Relaxed point defects in NaAlP2 (P212121)

Each is one defect in a periodic cell, named by the atoms that it adds and removes. Nearby atoms may have rearranged, and its site needn't be the most stable one. Unless it was free, the lattice is the bulk crystal's, which may come from another functional.

Al in place of one P atom (Al17Na16P31, charge -2), relaxed in r2SCAN:
64
Lattice="10.3386 0 0 5.1693 -10.271 0 0 0 -13.6181" pbc="T T T"
Al 11.132 -7.616 -13.614
Al 3.422 -5.099 -13.567
Al 8.613 -5.086 -13.574
Al 8.606 -0.007 -13.611
Al 6.047 -2.49 -13.52
P 9.383 -8.441 -12.265
P 14.536 -8.43 -12.262
P 7.778 -6.881 -12.299
P 12.912 -6.871 -12.256
P 2.633 -1.729 -12.32
P 4.225 -3.334 -12.22
P 9.424 -3.322 -12.194
P 7.825 -1.748 -12.141
Na 6.682 -9.551 -11.005
Na 11.849 -9.51 -10.894
Na 6.658 -4.452 -10.885
Na 11.866 -4.374 -10.892
Na 3.771 -7.018 -9.66
Na 8.91 -6.98 -9.683
Na 3.726 -1.824 -9.678
Na 8.918 -1.9 -9.559
P 7.706 -9.489 -8.187
P 12.847 -9.502 -8.184
P 6.1 -5.945 -8.163
P 11.289 -5.929 -8.173
P 2.543 -4.364 -8.18
P 7.685 -4.379 -8.18
P 0.96 -0.791 -8.172
P 6.089 -0.805 -8.167
Al 14.663 -10.246 -6.855
Al 9.484 -10.268 -6.804
Al 6.901 -7.726 -6.828
Al 12.066 -7.722 -6.833
Al 4.33 -5.123 -6.797
Al 9.491 -5.135 -6.837
Al 1.758 -2.585 -6.843
Al 6.884 -2.599 -6.84
P 8.695 -1.782 -5.553
P 5.093 -8.478 -5.492
P 10.291 -8.488 -5.47
P 3.502 -6.911 -5.491
P 8.703 -6.921 -5.504
P 10.285 -3.346 -5.507
P 3.531 -1.796 -5.483
P 5.134 -3.359 -5.443
Na 1.048 -0.825 -4.099
Na 11.517 -5.783 -3.991
Na 6.416 -0.719 -3.907
Na 6.423 -6.246 -3.786
Na 9.247 -8.498 -2.777
Na 9.125 -3.364 -2.828
Na 14.364 -8.357 -2.744
Na 4.101 -3.203 -2.711
Al 6.636 -9.56 -1.553
P 10.082 -0.997 -1.507
P 10.375 -5.84 -1.377
P 11.981 -9.397 -1.301
P 5.217 -5.782 -1.305
P 11.991 -4.291 -1.317
P 6.823 -4.241 -1.278
P 5.283 -0.745 -1.283
Al 8.556 -10.21 -0.05
Al 5.976 -7.672 -0.063
Al 11.134 -2.478 -0.049

Al in place of one P atom (Al17Na16P31, charge -4), relaxed in r2SCAN:
64
Lattice="10.3386 0 0 5.1693 -10.271 0 0 0 -13.6181" pbc="T T T"
Al 5.992 -2.569 -13.596
Al 11.181 -7.745 -13.477
Al 3.422 -5.19 -13.516
Al 8.614 -5.184 -13.51
P 14.7 -8.701 -12.554
P 2.474 -1.681 -12.515
P 4.081 -3.25 -12.297
P 13.135 -7.11 -12.23
P 9.405 -3.405 -12.156
P 9.413 -8.538 -12.105
P 7.82 -6.955 -12.119
P 7.739 -1.91 -12.085
Na 11.832 -4.348 -10.925
Na 6.596 -9.56 -10.829
Na 11.898 -9.543 -10.837
Na 6.526 -4.389 -10.822
Na 3.609 -1.699 -9.76
Na 3.748 -7.02 -9.53
Na 8.792 -6.966 -9.472
Na 8.888 -1.77 -9.462
P 11.339 -5.821 -8.331
P 7.688 -4.294 -8.25
P 2.558 -4.21 -8.301
P 6.049 -0.689 -8.284
P 12.881 -9.391 -8.171
P 0.95 -0.651 -8.183
P 7.664 -9.326 -8.106
P 6.077 -5.864 -8.139
Al 6.866 -2.492 -6.973
Al 9.471 -10.186 -6.866
Al 9.55 -5.031 -6.948
Al 1.767 -2.464 -6.897
Al 14.687 -10.052 -6.778
Al 12.127 -7.541 -6.816
Al 4.292 -4.967 -6.788
Al 6.804 -7.595 -6.659
P 8.686 -1.74 -5.7
P 10.356 -8.442 -5.557
P 8.828 -6.813 -5.554
P 10.292 -3.252 -5.592
P 5.161 -3.168 -5.496
P 3.504 -1.674 -5.506
P 13.515 -6.397 -5.334
Al 4.834 -8.151 -5.175
Na 11.131 -5.614 -4.023
Na 6.612 -0.635 -3.956
Na 1.281 -0.627 -3.691
Na 6.938 -6.772 -3.37
Na 3.892 -4.401 -3.283
Na 8.639 -3.376 -3.215
Na 9.76 -8.459 -2.797
Na 14.679 -8.807 -2.282
P 9.753 -1.375 -1.68
P 7.305 -9.016 -1.648
P 5.249 -0.825 -1.366
P 10.381 -6.004 -1.252
P 11.977 -4.459 -1.262
P 6.828 -4.378 -1.253
P 11.961 -9.506 -1.201
P 5.231 -5.913 -1.202
Al 10.973 -2.594 -0.192
Al 8.615 -10.148 -0.143
Al 6.237 -7.734 -0.09
Al 8.547 -0.32 -0.06

Al in place of one P atom (Al17Na16P31, charge +1, atomic moments summing to 0.3 μB), relaxed in r2SCAN:
64
Lattice="10.3386 0 0 5.1693 -10.271 0 0 0 -13.6181" pbc="T T T"
Al 8.535 -5.146 -13.587
Al 5.948 -2.536 -13.616
Al 11.113 -2.544 -13.586
Al 8.513 -0.011 -13.602
P 9.334 -8.503 -12.298
P 14.503 -8.491 -12.292
P 7.73 -6.943 -12.275
P 12.91 -6.925 -12.281
P 4.172 -3.357 -12.277
P 2.579 -1.787 -12.262
P 9.319 -3.352 -12.249
P 7.724 -1.781 -12.247
Na 6.615 -9.519 -10.901
Na 11.842 -4.353 -10.877
Na 11.841 -9.5 -10.752
Na 6.638 -4.437 -10.842
Na 3.744 -6.947 -9.675
Na 9.013 -6.9 -9.734
Na 3.887 -1.866 -9.687
Na 8.913 -1.942 -9.65
P 7.874 -9.638 -8.32
P 1.108 -0.922 -8.296
P 2.564 -4.427 -8.21
P 11.296 -5.964 -8.134
P 7.668 -4.457 -8.117
P 6.345 -0.688 -8.141
P 13.135 -9.286 -7.983
P 5.992 -6.117 -7.96
Al 7.118 -7.949 -6.911
Al 9.781 -0.131 -6.885
Al 9.491 -5.162 -6.799
Al 1.823 -2.663 -6.843
Al 7.029 -2.552 -6.85
Al 4.461 -0.035 -6.843
Al 4.235 -5.056 -6.658
Al 12.088 -7.579 -6.622
Al 4.548 -7.84 -6.508
P 8.698 -7.021 -5.458
P 10.352 -3.382 -5.456
P 5.244 -3.293 -5.465
P 3.594 -1.798 -5.507
P 8.844 -1.744 -5.467
P 10.325 -8.55 -5.404
P 13.65 -6.583 -5.067
Na 6.416 -5.714 -3.996
Na 6.343 -0.738 -3.971
Na 11.224 -5.72 -3.945
Na 1.368 -1.096 -3.784
Na 14.301 -8.349 -2.79
Na 4.051 -3.444 -2.832
Na 9.233 -8.465 -2.73
Na 9.172 -3.217 -2.73
P 6.72 -9.48 -1.378
P 5.178 -5.891 -1.362
P 5.15 -0.783 -1.37
P 11.905 -9.479 -1.349
P 10.326 -5.891 -1.32
P 6.762 -4.322 -1.325
P 11.908 -4.316 -1.322
P 10.307 -0.784 -1.326
Al 5.945 -7.684 -0.024
Al 11.122 -7.688 -0.006
Al 3.373 -5.145 -0.001
Al 3.357 -0.02 -0.014

Al in place of one P atom (Al17Na16P31, charge -1, atomic moments summing to 0.2 μB), relaxed in r2SCAN:
64
Lattice="10.3386 0 0 5.1693 -10.271 0 0 0 -13.6181" pbc="T T T"
Al 13.761 -10.263 -13.609
Al 11.14 -7.614 -13.604
Al 3.407 -5.087 -13.598
Al 8.6 -5.096 -13.575
Al 6.056 -2.487 -13.55
P 9.373 -8.461 -12.284
P 7.761 -6.895 -12.298
P 12.921 -6.853 -12.255
P 4.208 -3.303 -12.268
P 2.611 -1.724 -12.348
P 14.521 -8.425 -12.249
P 9.413 -3.325 -12.201
P 7.82 -1.745 -12.156
Na 6.672 -9.529 -10.943
Na 11.838 -9.513 -10.858
Na 6.639 -4.424 -10.863
Na 11.841 -4.37 -10.865
Na 8.908 -6.977 -9.675
Na 3.716 -1.798 -9.69
Na 3.749 -7.012 -9.637
Na 8.913 -1.885 -9.557
P 7.718 -9.496 -8.18
P 12.865 -9.506 -8.164
P 6.108 -5.955 -8.151
P 11.296 -5.947 -8.16
P 2.548 -4.381 -8.177
P 7.693 -4.39 -8.176
P 0.968 -0.795 -8.166
P 6.108 -0.803 -8.16
Al 9.497 -10.268 -6.798
Al 14.678 -10.259 -6.828
Al 6.917 -7.734 -6.817
Al 12.079 -7.732 -6.812
Al 4.335 -5.134 -6.793
Al 9.495 -5.146 -6.824
Al 1.763 -2.596 -6.844
Al 6.898 -2.606 -6.84
P 5.125 -8.493 -5.459
P 10.298 -8.491 -5.452
P 3.527 -6.929 -5.474
P 8.706 -6.926 -5.476
P 5.135 -3.356 -5.451
P 10.298 -3.36 -5.502
P 3.533 -1.798 -5.481
P 8.706 -1.801 -5.54
Na 1.043 -0.902 -4.083
Na 11.513 -5.795 -4.001
Na 6.437 -0.717 -3.97
Na 6.346 -6.04 -3.918
Na 14.334 -8.341 -2.763
Na 9.112 -3.385 -2.848
Na 9.317 -8.468 -2.739
Na 4.101 -3.213 -2.742
P 10.065 -0.999 -1.515
Al 6.587 -9.617 -1.394
P 10.364 -5.851 -1.366
P 5.202 -5.773 -1.353
P 11.999 -9.371 -1.314
P 6.823 -4.252 -1.292
P 11.973 -4.302 -1.349
P 5.336 -0.746 -1.35
Al 8.652 -10.253 -0.086
Al 5.928 -7.608 -0.053
Al 11.116 -2.508 -0.065

Al in place of one P atom (Al17Na16P31, charge -3, atomic moments summing to 0.3 μB), relaxed in r2SCAN:
64
Lattice="10.3386 0 0 5.1693 -10.271 0 0 0 -13.6181" pbc="T T T"
Al 5.961 -2.567 -13.603
Al 11.159 -7.728 -13.502
Al 3.396 -5.178 -13.528
Al 8.583 -5.176 -13.525
P 14.671 -8.693 -12.559
P 2.445 -1.668 -12.527
P 4.05 -3.24 -12.302
P 13.107 -7.099 -12.249
P 9.369 -3.399 -12.161
P 9.388 -8.533 -12.136
P 7.793 -6.954 -12.144
P 7.708 -1.9 -12.104
Na 11.9 -9.561 -10.884
Na 6.591 -9.549 -10.852
Na 11.825 -4.297 -10.901
Na 6.562 -4.392 -10.832
Na 3.641 -1.659 -9.799
Na 3.725 -6.986 -9.572
Na 8.844 -6.966 -9.531
Na 8.896 -1.799 -9.518
P 11.351 -5.816 -8.311
P 2.574 -4.208 -8.26
P 6.07 -0.69 -8.267
P 12.866 -9.393 -8.193
P 7.68 -4.321 -8.216
P 0.944 -0.641 -8.188
P 7.678 -9.318 -8.11
P 6.079 -5.884 -8.097
Al 6.873 -2.498 -6.95
Al 9.479 -10.18 -6.859
Al 9.567 -5.029 -6.925
Al 1.762 -2.451 -6.891
Al 14.648 -10.127 -6.794
Al 12.122 -7.553 -6.812
Al 4.297 -4.974 -6.754
Al 6.941 -7.568 -6.635
P 10.299 -3.238 -5.574
P 8.673 -1.747 -5.646
P 10.38 -8.462 -5.539
P 8.892 -6.803 -5.495
P 5.155 -3.168 -5.491
P 3.51 -1.67 -5.512
Al 4.851 -8.123 -5.349
P 13.536 -6.443 -5.299
Na 11.171 -5.578 -3.996
Na 6.546 -0.743 -3.904
Na 1.525 -0.903 -3.454
Na 6.953 -6.705 -3.355
Na 3.939 -4.342 -3.236
Na 8.69 -3.43 -3.162
Na 9.755 -8.435 -2.796
Na 14.672 -8.819 -2.345
P 7.278 -8.984 -1.689
P 9.728 -1.364 -1.686
P 5.218 -0.815 -1.362
P 10.358 -5.977 -1.27
P 6.79 -4.373 -1.27
P 11.958 -4.434 -1.28
P 11.937 -9.496 -1.225
P 5.201 -5.915 -1.215
Al 8.576 -10.133 -0.167
Al 10.943 -2.583 -0.19
Al 6.202 -7.732 -0.105
Al 8.521 -0.304 -0.072

P in place of one Na atom (Al16Na15P33, charge +2), loosely relaxed in r2SCAN:
64
Lattice="10.3386 0 0 5.1693 -10.271 0 0 0 -13.6181" pbc="T T T"
Al 5.912 -7.51 -13.575
Al 3.325 -4.966 -13.556
Al 5.909 -2.35 -13.557
Al 8.495 -9.995 -13.506
Al 11.026 -2.332 -13.478
P 14.443 -8.316 -12.304
P 12.858 -6.761 -12.294
P 7.724 -6.704 -12.329
P 7.697 -1.592 -12.25
P 9.334 -8.231 -12.247
P 9.267 -3.184 -12.205
P 4.127 -3.17 -12.147
P 2.598 -1.574 -12.059
Na 11.757 -9.361 -10.894
Na 6.672 -4.395 -10.904
Na 11.667 -4.572 -10.822
P 1.652 -0.272 -10.266
Na 3.973 -7.174 -9.748
Na 8.882 -6.809 -9.748
Na 8.712 -1.867 -9.657
Na 4.052 -2.356 -9.426
P 7.735 -9.744 -8.332
P 12.912 -9.62 -8.275
P 6.179 -5.975 -8.279
P 11.32 -6.099 -8.183
P 2.595 -4.581 -8.211
P 7.78 -4.435 -8.194
P 1.032 -1.018 -8.213
P 6.21 -0.954 -8.217
Al 6.934 -7.766 -6.993
Al 12.137 -7.876 -6.869
Al 4.468 -0.176 -6.881
Al 9.453 -0.118 -6.89
Al 4.407 -5.284 -6.831
Al 9.554 -5.246 -6.848
Al 1.84 -2.867 -6.835
Al 6.968 -2.711 -6.805
P 5.261 -8.686 -5.608
P 8.711 -7.08 -5.609
P 3.561 -1.901 -5.553
P 10.317 -8.636 -5.547
P 3.65 -7.136 -5.547
P 5.153 -3.47 -5.484
P 10.35 -3.471 -5.493
P 8.768 -1.888 -5.502
Na 11.518 -5.913 -3.992
Na 6.43 -5.763 -3.904
Na 1.239 -0.763 -3.9
Na 6.397 -0.726 -3.872
Na 9.164 -8.472 -2.864
Na 14.427 -8.332 -2.795
Na 4.053 -3.213 -2.774
Na 9.251 -3.178 -2.781
P 11.829 -9.325 -1.357
P 10.36 -5.628 -1.388
P 6.719 -9.299 -1.304
P 5.12 -5.708 -1.302
P 6.691 -4.11 -1.313
P 5.048 -0.612 -1.276
P 10.314 -0.61 -1.296
P 11.928 -4.037 -1.242
Al 13.649 -10.099 0
Al 11.086 -7.469 -0.049
Al 8.522 -4.944 -0.028

P in place of one Na atom (Al16Na15P33, charge -2), relaxed in r2SCAN:
64
Lattice="10.3386 0 0 5.1693 -10.271 0 0 0 -13.6181" pbc="T T T"
Al 8.526 -10.258 -13.561
Al 3.486 -5.087 -13.551
Al 6 -2.512 -13.578
Al 11.262 -2.457 -13.604
Al 6.233 -7.768 -13.301
P 14.255 -8.382 -12.857
P 9.505 -8.48 -12.385
P 8.138 -6.738 -12.352
P 12.819 -6.832 -12.319
P 9.421 -3.248 -12.34
P 7.817 -1.699 -12.291
P 4.257 -3.32 -12.199
P 2.647 -1.756 -12.148
P 5.376 -8.88 -11.373
Na 11.822 -9.483 -10.8
Na 6.936 -4.233 -10.843
Na 11.527 -4.62 -10.714
Na 9.996 -1.126 -10.384
Na 7.508 -7.755 -9.955
Na 3.899 -7.033 -9.704
Na 3.608 -1.781 -9.508
P 12.883 -9.585 -8.109
P 11.335 -5.994 -8.129
P 7.691 -4.459 -8.141
P 2.58 -4.419 -8.074
P 6.11 -0.863 -8.067
P 7.705 -9.618 -7.958
P 6.137 -6.038 -8.016
P 0.99 -0.902 -7.928
Al 12.106 -7.784 -6.789
Al 9.5 -5.211 -6.83
Al 6.946 -2.673 -6.802
Al 6.922 -7.81 -6.666
Al 4.349 -5.21 -6.719
Al 1.795 -2.694 -6.675
Al 4.36 -0.067 -6.684
Al 9.485 -0.071 -6.723
P 10.319 -8.518 -5.412
P 3.523 -6.981 -5.383
P 8.724 -6.958 -5.397
P 10.286 -3.453 -5.427
P 5.192 -3.446 -5.393
P 3.598 -1.884 -5.357
P 8.703 -1.882 -5.409
P 5.097 -8.557 -5.348
Na 11.44 -5.892 -4.134
Na 6.311 -0.766 -4.024
Na 1.158 -0.737 -4.017
Na 6.352 -5.849 -3.858
Na 9.208 -8.476 -2.789
Na 9.245 -3.232 -2.789
Na 4.132 -3.267 -2.739
Na 4.222 -8.277 -2.565
P 11.842 -9.496 -1.591
P 10.513 -5.76 -1.524
P 6.815 -9.414 -1.354
P 10.422 -0.739 -1.379
P 6.819 -4.269 -1.32
P 12.109 -4.214 -1.344
P 5.114 -0.814 -1.334
P 5.368 -5.96 -1.087
Al 11.165 -7.641 -0.177
Al 8.43 -0.073 -0.238
Al 8.746 -5.023 -0.132

P in place of one Na atom (Al16Na15P33, charge +1, atomic moments summing to 0.4 μB), loosely relaxed in r2SCAN:
64
Lattice="10.3386 0 0 5.1693 -10.271 0 0 0 -13.6181" pbc="T T T"
Al 13.658 -10.159 -13.607
Al 8.478 -10.111 -13.554
Al 5.907 -7.594 -13.559
Al 3.323 -5.036 -13.603
Al 5.906 -2.428 -13.6
Al 11.032 -2.423 -13.573
P 14.434 -8.378 -12.265
P 9.321 -8.338 -12.283
P 7.73 -6.788 -12.319
P 12.848 -6.814 -12.317
P 9.277 -3.246 -12.255
P 7.691 -1.672 -12.27
P 4.13 -3.257 -12.226
P 2.554 -1.692 -12.186
Na 11.744 -9.401 -10.883
Na 6.733 -4.425 -10.908
Na 11.617 -4.591 -10.831
P 1.949 -0.299 -10.293
Na 3.892 -7.071 -9.731
Na 8.707 -7.094 -9.662
Na 8.794 -1.755 -9.689
Na 4.092 -2.268 -9.542
P 12.894 -9.548 -8.247
P 6.176 -5.962 -8.211
P 11.309 -6.039 -8.191
P 2.588 -4.507 -8.226
P 7.76 -4.397 -8.202
P 1.124 -0.874 -8.22
P 6.179 -0.868 -8.153
P 7.778 -9.574 -8.076
Al 9.548 -5.179 -6.853
Al 1.866 -2.75 -6.858
Al 9.497 -0.022 -6.908
Al 12.118 -7.796 -6.839
Al 6.934 -7.7 -6.829
Al 4.386 -5.215 -6.823
Al 6.977 -2.655 -6.818
Al 4.448 -0.082 -6.772
P 5.187 -8.579 -5.527
P 10.335 -8.532 -5.455
P 3.589 -7.019 -5.502
P 8.737 -6.959 -5.5
P 5.188 -3.436 -5.475
P 10.374 -3.396 -5.527
P 3.592 -1.874 -5.503
P 8.795 -1.816 -5.547
Na 11.492 -5.864 -4.022
Na 1.202 -0.729 -3.951
Na 6.382 -5.784 -3.917
Na 6.412 -0.682 -3.914
Na 9.188 -8.396 -2.793
Na 14.383 -8.326 -2.78
Na 4.054 -3.239 -2.798
Na 9.231 -3.232 -2.835
P 11.848 -9.387 -1.353
P 10.33 -5.735 -1.405
P 6.706 -9.361 -1.326
P 5.13 -5.801 -1.315
P 6.699 -4.205 -1.333
P 11.908 -4.152 -1.32
P 5.07 -0.674 -1.319
P 10.292 -0.663 -1.335
Al 11.079 -7.551 -0.054
Al 8.52 -5.029 -0.034

P in place of one Na atom (Al16Na15P33, charge -1, atomic moments summing to 0.5 μB), loosely relaxed in r2SCAN:
64
Lattice="10.3386 0 0 5.1693 -10.271 0 0 0 -13.6181" pbc="T T T"
Al 8.53 -10.251 -13.569
Al 3.46 -5.079 -13.558
Al 5.99 -2.503 -13.611
Al 11.25 -2.472 -13.607
Al 6.178 -7.758 -13.535
P 14.32 -8.341 -12.709
P 7.96 -6.767 -12.396
P 9.415 -8.437 -12.347
P 12.834 -6.822 -12.251
P 9.403 -3.258 -12.344
P 7.804 -1.701 -12.301
P 4.258 -3.316 -12.23
P 2.65 -1.759 -12.174
P 5.481 -8.805 -11.331
Na 6.839 -4.165 -10.778
Na 11.592 -9.544 -10.681
Na 11.397 -4.609 -10.62
Na 9.886 -1.074 -10.348
Na 7.75 -7.616 -9.835
Na 3.877 -7.007 -9.611
Na 3.583 -1.818 -9.511
P 12.921 -9.604 -8.136
P 11.355 -6.016 -8.12
P 7.742 -4.476 -8.139
P 2.603 -4.443 -8.088
P 6.14 -0.88 -8.088
P 7.749 -9.623 -7.974
P 6.177 -6.042 -7.997
P 1.029 -0.905 -7.973
Al 12.139 -7.811 -6.798
Al 9.535 -5.228 -6.806
Al 6.979 -2.684 -6.815
Al 9.522 -0.09 -6.751
Al 6.963 -7.829 -6.665
Al 4.375 -5.213 -6.722
Al 1.821 -2.703 -6.7
Al 4.393 -0.081 -6.692
P 5.122 -8.574 -5.378
P 10.372 -8.55 -5.406
P 3.548 -6.996 -5.404
P 8.772 -6.99 -5.388
P 10.323 -3.456 -5.427
P 5.216 -3.446 -5.408
P 3.618 -1.891 -5.372
P 8.735 -1.887 -5.421
Na 11.468 -5.9 -4.092
Na 1.135 -0.762 -4.069
Na 6.356 -0.768 -4.005
Na 6.336 -5.857 -3.949
Na 9.223 -8.469 -2.81
Na 9.249 -3.276 -2.816
Na 4.094 -3.249 -2.778
Na 14.449 -8.303 -2.699
P 11.89 -9.444 -1.456
P 10.472 -5.782 -1.452
P 6.823 -9.458 -1.427
P 6.781 -4.275 -1.359
P 10.414 -0.755 -1.391
P 12.072 -4.24 -1.338
P 5.153 -0.756 -1.343
P 5.286 -5.924 -1.213
Al 8.506 -0.053 -0.186
Al 11.14 -7.619 -0.083
Al 8.671 -5.018 -0.122

P in place of one Al atom (Al15Na16P33, charge +1, atomic moments summing to 0.3 μB), loosely relaxed in r2SCAN:
64
Lattice="10.3386 0 0 5.1693 -10.271 0 0 0 -13.6181" pbc="T T T"
Al 8.59 -10.236 -13.519
Al 3.442 -5.192 -13.519
P 4.378 -8.518 -12.393
P 9.326 -8.354 -12.255
P 7.682 -6.879 -12.336
P 4.233 -3.35 -12.26
P 9.37 -3.339 -12.284
P 7.802 -1.744 -12.276
P 13.061 -7.062 -12.219
P 2.627 -1.789 -12.241
Na 6.572 -9.682 -10.756
Na 11.659 -9.617 -10.752
Na 6.562 -4.382 -10.76
Na 11.69 -4.308 -10.731
Na 8.829 -6.997 -9.55
Na 8.838 -1.85 -9.553
Na 3.656 -6.938 -9.519
Na 3.703 -1.894 -9.546
P 7.728 -9.497 -8.153
P 12.896 -9.493 -8.161
P 6.145 -5.931 -8.144
P 11.312 -5.931 -8.147
P 2.561 -4.362 -8.144
P 7.727 -4.357 -8.146
P 0.974 -0.799 -8.136
P 6.143 -0.795 -8.14
Al 9.523 -10.245 -6.795
Al 14.686 -10.248 -6.803
Al 6.943 -7.717 -6.802
Al 12.105 -7.719 -6.8
Al 4.36 -5.113 -6.787
Al 9.522 -5.118 -6.794
Al 1.766 -2.588 -6.803
Al 6.932 -2.585 -6.795
P 5.152 -8.475 -5.457
P 3.559 -6.909 -5.461
P 8.726 -6.907 -5.459
P 10.315 -3.338 -5.451
P 3.549 -1.768 -5.47
P 8.721 -1.769 -5.465
P 10.32 -8.473 -5.445
P 5.144 -3.334 -5.439
Na 1.034 -0.744 -4.136
Na 6.281 -5.842 -4.027
Na 11.483 -5.81 -4.029
Na 6.269 -0.7 -4.019
Na 14.255 -8.432 -2.877
Na 9.223 -8.298 -2.794
Na 9.12 -3.275 -2.847
Na 3.93 -3.084 -2.824
P 11.938 -9.468 -1.354
P 6.748 -4.338 -1.402
P 10.435 -0.758 -1.417
P 6.791 -9.338 -1.253
P 5.204 -6.086 -1.295
P 10.419 -5.875 -1.335
P 12.042 -4.353 -1.278
P 5.161 -0.74 -1.308
P 5.991 -7.691 -0.09
Al 8.567 -5.075 -0.064
Al 8.602 -0.054 -0.095
Al 11.194 -7.672 0
Al 6.011 -2.545 -0.016
Al 11.18 -2.539 -0.01

One interstitial Na atom (Al32Na33P64, charge +1), relaxed in r2SCAN:
129
Lattice="10.3386 10.271 0 10.3386 -10.271 0 0 10.271 -13.6181" pbc="T T T"
Al 11.227 2.615 -13.595
Al 18.93 10.314 -13.601
Al 16.385 12.867 -13.604
P 4.217 6.905 -12.357
P 14.616 6.978 -12.387
P 2.659 8.458 -12.394
P 13.009 8.519 -12.37
P 7.852 3.393 -12.269
P 13.013 3.432 -12.295
P 9.449 6.931 -12.294
P 7.825 8.463 -12.278
P 18.202 8.499 -12.257
P 4.241 12.112 -12.319
P 9.387 12.076 -12.301
P 12.995 13.606 -12.289
P 7.816 13.651 -12.309
P 9.451 17.21 -12.347
P 9.437 1.82 -12.241
P 14.597 12.054 -12.234
Na 10.705 -0.769 -11.193
Na 12.3 6.15 -10.874
Na 6.561 10.95 -10.889
Na 11.689 15.988 -10.878
Na 16.718 5.609 -10.808
Na 11.466 10.7 -10.808
Na 6.235 5.841 -10.731
Na 9.329 4.863 -10.255
Na 6.467 2.031 -10.239
Na 14.566 9.413 -10.237
Na 3.559 8.523 -9.703
Na 13.897 3.032 -9.623
Na 8.685 8.423 -9.554
Na 8.777 13.465 -9.613
Na 18.643 8.275 -9.478
Na 13.655 13.486 -9.548
Na 10.164 1.786 -9.367
P 11.113 -0.858 -8.205
P 12.717 0.701 -8.178
P 5.973 4.223 -8.168
P 16.31 4.248 -8.159
P 2.41 5.837 -8.231
P 7.559 5.796 -8.169
P 12.734 5.773 -8.168
P 5.987 9.417 -8.22
P 11.156 9.389 -8.179
P 12.758 10.939 -8.19
P 7.593 10.972 -8.205
P 11.158 14.536 -8.186
P 7.605 0.682 -8.07
P 11.145 4.228 -8.065
P 17.895 5.809 -8.149
P 16.359 9.403 -8.078
Al 11.943 -2.67 -6.876
Al 4.176 5.069 -6.851
Al 6.761 7.625 -6.872
Al 11.969 7.596 -6.871
Al 14.535 -0.07 -6.849
Al 6.798 2.477 -6.774
Al 17.133 2.465 -6.842
Al 9.342 5.049 -6.775
Al 14.531 5.054 -6.811
Al 19.713 5.055 -6.827
Al 17.107 7.568 -6.765
Al 9.38 10.211 -6.841
Al 14.522 10.181 -6.791
Al 11.95 12.736 -6.847
Al 9.37 -0.107 -6.729
Al 11.983 2.443 -6.736
P 10.193 -3.445 -5.492
P 13.727 -1.858 -5.533
P 4.973 1.72 -5.477
P 15.354 1.685 -5.499
P 3.392 3.285 -5.511
P 18.918 3.27 -5.498
P 4.979 6.857 -5.53
P 10.156 6.868 -5.507
P 8.557 8.416 -5.542
P 13.719 8.393 -5.469
P 10.167 11.981 -5.492
P 8.585 -1.911 -5.445
P 10.163 1.703 -5.429
P 8.576 3.269 -5.417
P 13.781 3.258 -5.445
P 15.304 6.83 -5.446
Na 16.633 -0.632 -4.057
Na 6.274 4.517 -4.062
Na 11.438 4.499 -4.054
Na 11.442 -5.818 -4.033
Na 11.472 -0.686 -3.991
Na 6.264 -0.638 -4.022
Na 16.617 4.448 -4.025
Na 11.443 9.618 -4.041
Na 9.192 -3.252 -2.795
Na 14.388 -3.214 -2.823
Na 4.04 1.924 -2.793
Na 9.191 1.927 -2.753
Na 14.353 1.928 -2.816
Na 19.572 1.926 -2.791
Na 9.159 7.097 -2.848
Na 14.374 7.073 -2.761
P 10.405 -5.902 -1.363
P 6.816 -4.343 -1.372
P 11.988 -4.33 -1.399
P 10.403 -0.739 -1.358
P 15.611 -0.711 -1.393
P 1.649 0.836 -1.356
P 6.826 0.805 -1.354
P 12.002 0.817 -1.369
P 17.193 0.857 -1.365
P 10.398 4.338 -1.38
P 15.582 4.346 -1.359
P 5.265 4.411 -1.405
P 12 5.881 -1.432
P 6.857 5.972 -1.39
P 5.229 -0.748 -1.346
P 10.39 9.549 -1.342
Al 13.803 -5.11 -0.072
Al 11.211 -2.54 -0.067
Al 16.429 -2.493 -0.056
Al 11.219 7.688 -0.142
Al 8.62 -5.113 -0.033
Al 6.034 -2.548 -0.033
Al 3.437 0.046 -0.004
Al 8.601 -0.002 -0.003
Al 13.813 0.039 -0.047
Al 6.029 2.619 -0.045
Al 11.199 2.582 -0.013
Al 8.629 5.145 -0.038
Al 13.771 5.098 -0.043
